Sc4Te3SeS3 (C2)

Sc4Te3SeS3 was derived from Y4Te3S4 (C2/m; itself a constructed crystal) by replacing 25% of the S by Se in an ordered pattern, then replacing Y by Sc.

We optimised the atoms and lattice with plane-wave r2SCAN in our DFT code, keeping the symmetry. We then ran the hybrid HSE06 (VASP) on the result. For comparison we relaxed it with PBEsol (our DFT code).

Computing times, on virtual CPUs of a shared AMD EPYC server
Method | k-points | One run
r2SCAN (our DFT code) | 4×4×4 | 88 s on 1 CPU
PBEsol (our DFT code) | 4×4×4 | 46 s on 1 CPU
r2SCAN+SOC (our DFT code) | 4×4×4 | 2.4 min on 2 CPUs
DD-r2SCANH (VASP) | 2×2×2 | not given
HSE06 (VASP) | 3×3×3 | not given
One run is the wall time to compute the 11-atom cell from scratch, at fixed geometry with those k-points, plus any analysis of its bands, orbitals and charges, which differs between methods. One run of DD-r2SCANH (VASP) leaves out the run for its permittivity. Semilocal runs correct the energies, forces and stresses of HSE06 (VASP) for a coarse k-mesh, and a single run's time leaves them out.

Spin-orbit coupling is left out of the properties listed below, though the crystal holds Te. The formation energy's elemental references include the S8 molecule. The HSE06 k-mesh is coarse, which can put its gap about 0.05 eV off.

Property | r2SCAN | HSE06 | PBEsol
Band gap (eV) | 1.24 | 1.65 | 0.84
Formation energy (eV/atom) | −1.698 | n/a | −1.506
Volume per atom (Å³) | 24.34 | n/a | 23.21
Harmonic-mean electron mass (m_e) | 0.336 | n/a | 0.238
Harmonic-mean hole mass (m_e) | 0.46 | n/a | n/a
Long-wavelength refractive index | 3.27 | n/a | n/a

In r2SCAN the gap is indirect; the valence edge is mainly Te p; the conduction edge is mainly Te p and Sc d.

At 0 K, r2SCAN finds a vibration that is very soft or unstable.

The crystal is monoclinic (C2). Its primitive cell in fractional coordinates:
a, b, c = 7.384, 7.384, 6.463 Å; α, β, γ = 96.38°, 96.38°, 128.23°
Se 0.7113 0.2887 0
S 0.2842 0.7158 0
S 0.7877 0.2123 0.5
S 0.2131 0.7869 0.5
Sc 0.9079 0.5831 0.737
Sc 0.1064 0.4253 0.2603
Sc 0.4169 0.0921 0.263
Sc 0.5747 0.8936 0.7397
Te 0.0002 0.9998 0
Te 0.361 0.3634 0.6334
Te 0.6366 0.639 0.3666

Sc has 3 S at 2.52 to 2.68, 1 Se at 2.68 to 2.69 and 3 Te at 2.97 to 3.23 Å.